Relaxed structures: Pm-3m TlCl(100) on P-43m Cu3VS4(100)

4 cells of TlCl(100) on 2 of Cu3VS4(100), with [010] along [011]; the film is strained by −0.5% and −0.5% in the plane and +0.5% along its normal. The learned potential PET-MAD placed the film on the substrate, for up to three pairs of terminations. DFT then relaxed up to 6 Å on each side of the interface, with the rest of the substrate held and the rest of the film rigid, and the same atoms of each slab alone.

The interface (20 Cl, 30 Cu, 40 S, 20 Tl and 10 V atoms), relaxed in r2SCAN+rVV10:
120
Lattice="5.3421 5.3421 0 -5.3421 5.3421 0 0 0 60.48" pbc="T T F"
Cu 2.665 2.666 7.244
S 1.368 1.368 8.406
S -1.421 3.92 8.379
S 1.411 6.751 8.38
S -1.375 9.304 8.406
V 2.668 8.008 9.619
Cu -0.009 2.705 9.672
Cu -2.638 5.33 9.671
Cu 2.629 5.346 9.674
V -2.674 8.008 9.724
Cu 0.004 7.966 9.674
S 3.941 6.736 10.928
S 1.395 9.279 10.928
S 1.396 3.938 10.967
S -1.406 6.737 10.969
Cu -2.669 2.671 12.332
Cu 2.669 2.674 12.368
S 1.397 1.397 13.748
S -1.397 3.945 13.748
S 3.945 3.945 13.748
S 1.397 6.739 13.748
V -2.671 2.671 15.023
Cu 0 2.671 15.023
V 2.671 2.671 15.023
Cu -2.671 5.342 15.023
Cu 2.671 5.342 15.023
Cu 0 8.013 15.023
S -1.397 1.397 16.297
S -3.945 3.945 16.297
S 1.397 3.945 16.297
S -1.397 6.739 16.297
Cu -2.671 2.671 17.694
Cu 2.671 2.671 17.694
S 1.397 1.397 19.09
S -1.397 3.945 19.09
S 3.945 3.945 19.09
S 1.397 6.739 19.09
V -2.671 2.671 20.365
Cu 0 2.671 20.365
V 2.671 2.671 20.365
Cu -2.671 5.342 20.365
Cu 2.671 5.342 20.365
Cu 0 8.013 20.365
S -1.397 1.397 21.639
S -3.945 3.945 21.639
S 1.397 3.945 21.639
S -1.397 6.739 21.639
Cu -2.671 2.671 23.036
Cu 2.671 2.671 23.036
S 1.397 1.397 24.433
S -1.397 3.945 24.433
S 3.945 3.945 24.433
S 1.397 6.739 24.433
V -2.671 2.671 25.707
Cu 0 2.671 25.707
V 2.671 2.671 25.707
Cu -2.671 5.342 25.707
Cu 2.671 5.342 25.707
Cu 0 8.013 25.707
S -1.397 1.397 26.981
S -3.945 3.945 26.981
S 1.397 3.945 26.981
S -1.397 6.739 26.981
Cu 2.669 2.685 28.383
Cu 2.668 7.996 28.375
S 1.385 1.407 29.765
S -1.387 3.915 29.76
S 3.918 3.97 29.794
S 1.415 6.713 29.778
Cu -2.635 5.359 30.98
Cu -0.025 7.977 30.99
V 2.647 8.032 31.045
Cu -0.015 2.656 31.07
Cu 2.652 5.345 31.13
V -2.674 8.004 31.071
S 1.332 9.345 32.215
S 1.398 3.879 32.344
S -1.401 6.733 32.297
S -1.46 1.477 32.437
Cu -2.75 2.853 33.659
Tl -3.828 6.473 34.624
Tl 1.318 5.822 34.788
Cl -3.279 3.469 35.721
Cl 4.331 6.07 36.342
Cl -1.09 6.229 36.398
Cl 1.636 3.491 36.526
Tl -1.067 3.429 38.013
Tl -0.938 8.873 38.032
Tl 1.663 6.148 38.443
Tl -3.646 6.178 38.429
Cl 1.704 3.487 40.123
Cl -0.994 6.148 40.183
Cl 4.339 6.158 40.177
Cl 1.678 8.829 40.19
Tl -0.991 3.484 42.082
Tl -3.662 6.155 42.082
Tl 1.68 6.155 42.082
Tl -0.991 8.826 42.082
Cl 1.68 3.484 43.989
Cl -0.991 6.155 43.989
Cl 4.351 6.155 43.989
Cl 1.68 8.826 43.989
Tl -0.991 3.484 45.896
Tl -3.662 6.155 45.896
Tl 1.68 6.155 45.896
Tl -0.991 8.826 45.896
Cl 1.68 3.484 47.803
Cl -0.991 6.155 47.803
Cl 4.351 6.155 47.803
Cl 1.68 8.826 47.803
Tl -0.997 3.48 49.489
Tl -0.997 8.822 49.489
Tl -3.667 6.153 50.016
Tl 1.675 6.153 50.016
Cl 1.676 3.49 51.712
Cl -0.995 6.152 51.714
Cl 4.347 6.152 51.714
Cl 1.676 8.832 51.712
Tl -0.994 3.477 53.213
Tl -0.994 8.819 53.213

The strained slab of Pm-3m TlCl(100) alone (20 Cl and 20 Tl atoms), relaxed in r2SCAN+rVV10:
40
Lattice="5.3421 5.3421 0 -5.3421 5.3421 0 0 0 32" pbc="T T F"
Tl -3.671 6.156 6.817
Tl 1.671 6.158 6.817
Cl 1.671 3.488 8.281
Cl -1 6.159 8.283
Cl 4.342 6.159 8.284
Cl 1.671 8.83 8.285
Tl -0.998 3.487 9.964
Tl -1.002 8.829 9.964
Tl -3.671 6.156 10.497
Tl 1.672 6.16 10.497
Cl 1.674 3.488 12.187
Cl -0.997 6.159 12.188
Cl 4.345 6.158 12.188
Cl 1.674 8.83 12.188
Tl -0.995 3.487 14.109
Tl -3.666 6.158 14.109
Tl 1.676 6.158 14.109
Tl -0.995 8.829 14.109
Cl 1.676 3.487 16.016
Cl -0.995 6.158 16.016
Cl 4.347 6.158 16.016
Cl 1.676 8.829 16.016
Tl -0.995 3.487 17.923
Tl -3.666 6.158 17.923
Tl 1.676 6.158 17.923
Tl -0.995 8.829 17.923
Cl 1.676 3.487 19.83
Cl -0.995 6.158 19.83
Cl 4.347 6.158 19.83
Cl 1.676 8.829 19.83
Tl -1.001 3.482 21.516
Tl -1.001 8.825 21.516
Tl -3.671 6.155 22.042
Tl 1.671 6.155 22.042
Cl 1.672 3.492 23.738
Cl -0.999 6.155 23.741
Cl 4.343 6.155 23.741
Cl 1.672 8.834 23.738
Tl -0.998 3.48 25.239
Tl -0.998 8.822 25.239
